Relaxed structures from a DFT study of a free-standing (-101) film of 8 cation layers cut from monoclinic (P21/c) HfO2; with 3 NH3 taken up on each face per 35 Å² cell

They can include metastable forms, forms that only their symmetry keeps from distorting, and reference structures, such as a clean host or a free molecule. Many lattices were held, and may come from another functional. Learned potentials proposed many of the starting structures, and made any amorphous part.

A film (18 H, 16 Hf, 6 N and 32 O atoms), relaxed in r2SCAN+rVV10:
72
Lattice="5.1829 0 0 0 6.6928 0 0 0 36.8" pbc="T T F"
H 4.364 4.592 7
N 4.512 4.18 7.915
H 0.32 3.972 7.977
H 1.867 2.028 8.65
H 3.363 2.748 8.611
H 4.335 4.916 8.618
H 3.161 1.183 9.205
N 2.744 2.119 9.153
H 1.94 4.934 9.451
O 3.964 6.11 10.001
H 4.717 0.008 10.153
N 1.658 4.66 10.388
H 0.647 4.792 10.435
O 1.344 0.883 11.373
Hf 2.386 2.765 11.356
Hf 2.805 6.166 11.744
O 3.81 1.363 11.768
O 3.566 4.181 12.212
O 0.897 3.062 12.62
Hf 0.189 1.1 13.137
O 1.248 5.805 13.289
O 3.914 6.268 13.594
Hf 4.943 4.34 13.754
O 4.295 2.418 14.349
O 1.714 1.291 14.534
Hf 2.341 6.067 15.163
O 1.312 4.094 15.307
O 3.815 4.568 15.572
Hf 2.78 2.586 15.704
O 3.41 0.654 16.349
O 0.81 6.256 16.497
Hf 0.189 4.32 17.142
O 1.225 2.35 17.28
O 3.902 2.824 17.542
Hf 4.941 0.856 17.686
O 4.32 5.61 18.332
O 1.728 4.521 18.466
Hf 2.35 2.583 19.112
O 1.311 0.615 19.255
O 3.816 1.088 19.517
Hf 2.78 5.812 19.655
O 3.401 3.875 20.3
O 0.818 2.785 20.447
Hf 0.189 0.853 21.093
O 1.224 5.563 21.224
O 3.903 6.037 21.489
Hf 4.933 4.064 21.634
O 4.306 2.148 22.263
O 1.703 1.021 22.449
Hf 2.352 5.791 23.043
O 1.323 3.863 23.202
O 3.839 4.325 23.508
Hf 2.781 2.338 23.659
O 3.49 0.376 24.175
O 0.976 5.95 24.585
O 1.219 2.074 25.028
Hf 0.214 3.964 25.053
Hf 4.978 0.672 25.44
O 3.936 2.555 25.425
H 3.24 5.338 26.365
N 4.251 5.471 26.41
H 2.128 3.428 26.64
O 1.376 4.02 26.793
H 4.535 5.195 27.346
N 0.16 1.315 27.644
H 0.578 2.252 27.591
H 4.467 1.407 28.149
H 0.779 0.686 28.184
H 1.745 5.206 28.182
H 2.916 6.151 28.816
N 1.926 5.942 28.884
H 1.783 5.53 29.8

A film (18 H, 16 Hf, 6 N and 32 O atoms), relaxed in r2SCAN+rVV10:
72
Lattice="5.1829 0 0 0 6.6928 0 0 0 36.5" pbc="T T F"
H 4.291 4.638 6.989
H 0.283 4.006 7.913
N 4.472 4.211 7.891
H 3.351 2.76 8.609
H 4.317 4.935 8.612
H 1.862 2.029 8.66
H 3.167 1.192 9.206
N 2.742 2.126 9.156
H 1.939 4.932 9.453
O 3.968 6.11 10.011
H 4.72 0.01 10.165
N 1.656 4.661 10.39
H 0.645 4.794 10.435
O 1.341 0.884 11.374
Hf 2.382 2.767 11.361
Hf 2.801 6.168 11.748
O 3.806 1.366 11.774
O 3.561 4.182 12.219
O 0.892 3.063 12.624
Hf 0.186 1.101 13.142
O 1.244 5.807 13.293
O 3.911 6.27 13.599
Hf 4.94 4.341 13.759
O 4.294 2.418 14.356
O 1.713 1.292 14.537
Hf 2.339 6.068 15.168
O 1.311 4.095 15.31
O 3.813 4.568 15.578
Hf 2.777 2.586 15.71
O 3.404 0.653 16.358
O 0.804 6.257 16.498
Hf 0.187 4.32 17.146
O 1.221 2.351 17.282
O 3.899 2.823 17.549
Hf 4.941 0.856 17.691
O 4.327 5.607 18.344
O 1.738 4.522 18.458
Hf 2.347 2.582 19.115
O 1.311 0.619 19.254
O 3.813 1.088 19.523
Hf 2.775 5.812 19.653
O 3.378 3.871 20.324
O 0.786 2.791 20.424
Hf 0.183 0.86 21.1
O 1.215 5.566 21.209
O 3.908 6.035 21.491
Hf 4.934 4.055 21.636
O 4.326 2.141 22.309
O 1.746 1.05 22.393
Hf 2.354 5.797 23.006
O 1.321 3.863 23.198
O 3.825 4.32 23.515
Hf 2.742 2.334 23.687
O 3.392 0.379 24.234
O 0.861 6.01 24.375
Hf 0.144 4.042 25.023
O 1.176 2.101 25.08
Hf 4.947 0.614 25.44
O 3.922 2.568 25.465
O 4.552 5.466 26.342
H 2.511 3.403 26.488
H 2.599 5.014 26.493
N 1.924 4.241 26.571
H 1.49 4.28 27.488
N 0.342 1.133 27.679
H 1.359 1.122 27.671
H 4.492 4.537 27.889
H 0.051 2.056 28.036
H 0.024 0.405 28.308
N 4.538 3.883 28.701
H 3.58 3.617 28.903
H 4.859 4.405 29.511

A film (18 H, 16 Hf, 6 N and 32 O atoms), relaxed in r2SCAN+rVV10:
72
Lattice="5.1829 0 0 0 6.6928 0 0 0 35.6" pbc="T T F"
H 1.963 2.296 7.003
H 4.169 2.942 7.523
H 2.548 0.996 7.872
H 0.965 1.357 7.932
N 1.884 1.782 7.873
H 4.071 4.399 8.331
H 1.789 5.019 8.258
N 4.078 3.368 8.438
O 3.83 6.155 8.697
H 4.572 0.058 8.867
H 4.927 3.153 8.955
N 1.608 4.717 9.211
H 0.626 4.916 9.377
Hf 2.415 2.755 10.042
O 1.349 0.875 10.196
O 3.82 1.351 10.524
Hf 2.801 6.165 10.562
O 3.548 4.193 11.014
O 0.91 3.083 11.344
Hf 0.206 1.119 11.928
O 1.265 5.813 12.085
O 3.939 6.283 12.385
Hf 4.96 4.341 12.52
O 4.315 2.432 13.126
O 1.732 1.304 13.314
Hf 2.36 6.074 13.952
O 1.326 4.1 14.087
O 3.83 4.575 14.353
Hf 2.796 2.599 14.485
O 3.429 0.667 15.128
O 0.83 6.265 15.283
Hf 0.203 4.329 15.922
O 1.242 2.358 16.062
O 3.917 2.833 16.324
Hf 4.957 0.865 16.469
O 4.331 5.62 17.11
O 1.739 4.529 17.251
Hf 2.364 2.591 17.895
O 1.324 0.624 18.04
O 3.83 1.097 18.3
Hf 2.794 5.819 18.438
O 3.418 3.884 19.081
O 0.835 2.792 19.236
Hf 0.201 0.861 19.878
O 1.237 5.572 20.01
O 3.915 6.046 20.274
Hf 4.946 4.072 20.419
O 4.314 2.157 21.045
O 1.711 1.028 21.239
Hf 2.364 5.799 21.83
O 1.335 3.871 21.99
O 3.852 4.334 22.293
Hf 2.792 2.347 22.446
O 3.503 0.385 22.96
O 0.99 5.958 23.375
O 1.232 2.085 23.818
Hf 0.225 3.973 23.841
Hf 4.99 0.681 24.227
O 3.947 2.564 24.211
H 3.247 5.352 25.148
N 4.258 5.482 25.195
H 2.134 3.439 25.433
O 1.381 4.03 25.586
H 4.539 5.209 26.132
N 0.164 1.322 26.432
H 0.581 2.259 26.383
H 4.467 1.411 26.93
H 0.778 0.692 26.976
H 1.745 5.213 26.976
N 1.904 5.937 27.696
H 2.899 6.136 27.677
H 1.716 5.513 28.597

A film (18 H, 16 Hf, 6 N and 32 O atoms), relaxed in r2SCAN+rVV10:
72
Lattice="5.1829 0 0 0 6.6928 0 0 0 36.7" pbc="T T F"
H 2.058 0.001 7.024
N 1.86 6.609 8.016
H 0.861 6.448 8.091
H 2.041 0.844 8.431
H 2.785 3.263 8.422
H 3.849 2.138 8.949
H 3.733 6.189 9.142
N 2.975 2.605 9.169
H 1.831 5.023 9.557
H 4.64 5.03 9.922
N 4.247 5.965 9.995
H 5.016 6.622 10.154
O 1.714 4.76 10.48
Hf 2.421 2.761 11.218
O 1.337 0.878 11.296
O 3.784 1.327 11.698
Hf 2.759 6.162 11.783
O 3.519 4.179 12.213
O 0.869 3.071 12.515
Hf 0.195 1.136 13.074
O 1.254 5.827 13.255
O 3.928 6.28 13.56
Hf 4.953 4.331 13.684
O 4.31 2.419 14.304
O 1.729 1.302 14.471
Hf 2.351 6.075 15.131
O 1.317 4.102 15.254
O 3.819 4.57 15.523
Hf 2.783 2.597 15.651
O 3.409 0.664 16.309
O 0.813 6.266 16.45
Hf 0.189 4.327 17.089
O 1.229 2.357 17.226
O 3.906 2.83 17.494
Hf 4.946 0.863 17.641
O 4.324 5.616 18.284
O 1.731 4.527 18.415
Hf 2.354 2.587 19.057
O 1.315 0.621 19.204
O 3.82 1.093 19.472
Hf 2.781 5.817 19.609
O 3.404 3.878 20.248
O 0.817 2.786 20.389
Hf 0.19 0.854 21.048
O 1.227 5.574 21.175
O 3.907 6.042 21.445
Hf 4.942 4.069 21.567
O 4.32 2.15 22.227
O 1.716 1.031 22.396
Hf 2.36 5.812 23.014
O 1.335 3.864 23.139
O 3.844 4.316 23.443
Hf 2.785 2.315 23.625
O 3.46 0.38 24.181
O 0.927 5.964 24.488
Hf 0.166 3.981 24.916
O 1.191 2.124 25.001
O 3.926 2.573 25.403
Hf 5.01 0.69 25.48
O 4.301 5.384 26.218
H 2.42 3.524 26.547
N 1.648 4.177 26.707
H 2.037 5.114 26.784
H 4.417 5.121 27.141
N 0.381 0.843 27.53
H 1.134 3.949 27.558
H 1.253 1.312 27.752
H 0.189 0.186 28.276
H 4.623 2.602 28.267
H 3.443 3.691 28.606
N 4.442 3.528 28.684
H 4.637 3.441 29.676

A film (18 H, 16 Hf, 6 N and 32 O atoms), relaxed in r2SCAN+rVV10:
72
Lattice="5.1829 0 0 0 6.6928 0 0 0 36.8" pbc="T T F"
H 1.926 0.205 7.003
H 0.464 0.091 7.691
N 1.457 0.013 7.883
H 1.691 0.796 8.499
H 2.44 2.965 8.705
H 3.966 5.518 9.219
H 3.603 0.44 9.416
O 2.819 2.37 9.355
H 1.602 5.031 9.594
N 3.974 6.294 9.873
H 4.941 6.523 10.117
N 1.584 4.715 10.563
H 0.601 4.667 10.824
Hf 2.444 2.745 11.339
O 1.359 0.887 11.45
O 3.826 1.306 11.833
Hf 2.778 6.161 11.884
O 3.675 4.218 12.163
O 0.966 3.062 12.703
Hf 0.217 1.122 13.198
O 1.283 5.811 13.372
O 3.939 6.253 13.691
Hf 4.967 4.326 13.805
O 4.274 2.433 14.371
O 1.711 1.28 14.638
Hf 2.366 6.065 15.259
O 1.326 4.094 15.382
O 3.837 4.555 15.65
Hf 2.794 2.587 15.778
O 3.447 0.659 16.417
O 0.841 6.251 16.597
Hf 0.205 4.318 17.22
O 1.244 2.349 17.357
O 3.919 2.82 17.62
Hf 4.964 0.854 17.771
O 4.334 5.608 18.41
O 1.746 4.517 18.549
Hf 2.371 2.58 19.187
O 1.333 0.614 19.334
O 3.838 1.086 19.601
Hf 2.796 5.809 19.739
O 3.419 3.87 20.38
O 0.83 2.78 20.515
Hf 0.208 0.848 21.177
O 1.244 5.569 21.304
O 3.925 6.036 21.573
Hf 4.96 4.063 21.696
O 4.343 2.143 22.36
O 1.74 1.029 22.518
Hf 2.379 5.809 23.141
O 1.354 3.86 23.266
O 3.861 4.312 23.571
Hf 2.803 2.311 23.752
O 3.473 0.376 24.313
O 0.94 5.964 24.607
Hf 0.184 3.978 25.041
O 1.208 2.121 25.127
O 3.945 2.57 25.53
Hf 5.028 0.687 25.608
O 4.326 5.381 26.347
H 2.45 3.527 26.662
N 1.676 4.178 26.824
H 2.064 5.116 26.902
H 4.441 5.116 27.269
N 0.402 0.846 27.656
H 1.164 3.948 27.675
H 1.276 1.315 27.874
H 0.215 0.189 28.404
H 4.647 2.606 28.393
H 3.464 3.693 28.727
N 4.463 3.535 28.804
H 4.66 3.455 29.797

A film (18 H, 16 Hf, 6 N and 32 O atoms), relaxed in r2SCAN+rVV10:
72
Lattice="5.1829 0 0 0 6.6928 0 0 0 37" pbc="T T F"
H 1.939 0.225 7.008
H 0.478 0.107 7.697
N 1.472 0.03 7.888
H 1.706 0.812 8.505
H 2.449 2.983 8.721
H 3.977 5.535 9.23
H 3.615 0.458 9.428
O 2.83 2.388 9.369
H 1.616 5.047 9.61
N 3.987 6.311 9.884
H 4.954 6.54 10.126
N 1.599 4.731 10.579
H 0.616 4.684 10.841
Hf 2.461 2.762 11.353
O 1.375 0.903 11.466
O 3.843 1.322 11.845
Hf 2.795 6.176 11.897
O 3.696 4.235 12.172
O 0.986 3.077 12.72
Hf 0.233 1.137 13.212
O 1.301 5.825 13.388
O 3.956 6.268 13.704
Hf 4.983 4.341 13.818
O 4.283 2.45 14.378
O 1.719 1.294 14.66
Hf 2.382 6.079 15.274
O 1.34 4.107 15.4
O 3.853 4.57 15.663
Hf 2.811 2.6 15.792
O 3.475 0.676 16.42
O 0.871 6.261 16.626
Hf 0.22 4.33 17.238
O 1.264 2.36 17.379
O 3.935 2.832 17.635
Hf 4.978 0.865 17.788
O 4.331 5.625 18.409
O 1.739 4.523 18.59
Hf 2.387 2.59 19.209
O 1.343 0.624 19.363
O 3.855 1.095 19.619
Hf 2.812 5.818 19.76
O 3.464 3.887 20.371
O 0.884 2.78 20.578
Hf 0.22 0.855 21.205
O 1.262 5.579 21.335
O 3.931 6.042 21.598
Hf 4.974 4.07 21.724
O 4.31 2.163 22.337
O 1.69 1.006 22.622
Hf 2.392 5.807 23.18
O 1.365 3.881 23.295
O 3.892 4.323 23.61
Hf 2.825 2.319 23.786
O 3.58 0.379 24.276
O 1.107 5.914 24.828
Hf 0.204 3.972 25.101
O 1.253 2.135 25.153
O 3.967 2.553 25.533
Hf 5.054 0.694 25.645
H 3.206 5.468 26.158
N 4.19 5.419 26.419
H 2.362 3.612 26.873
N 1.394 3.839 27.115
H 4.207 5.104 27.389
O 0.24 1.072 27.629
H 1.024 2.998 27.571
H 1.383 4.614 27.77
H 5.041 0.478 28.279
H 4.294 2.65 28.495
N 4.061 3.432 29.113
H 3.067 3.354 29.305
H 4.529 3.236 29.992
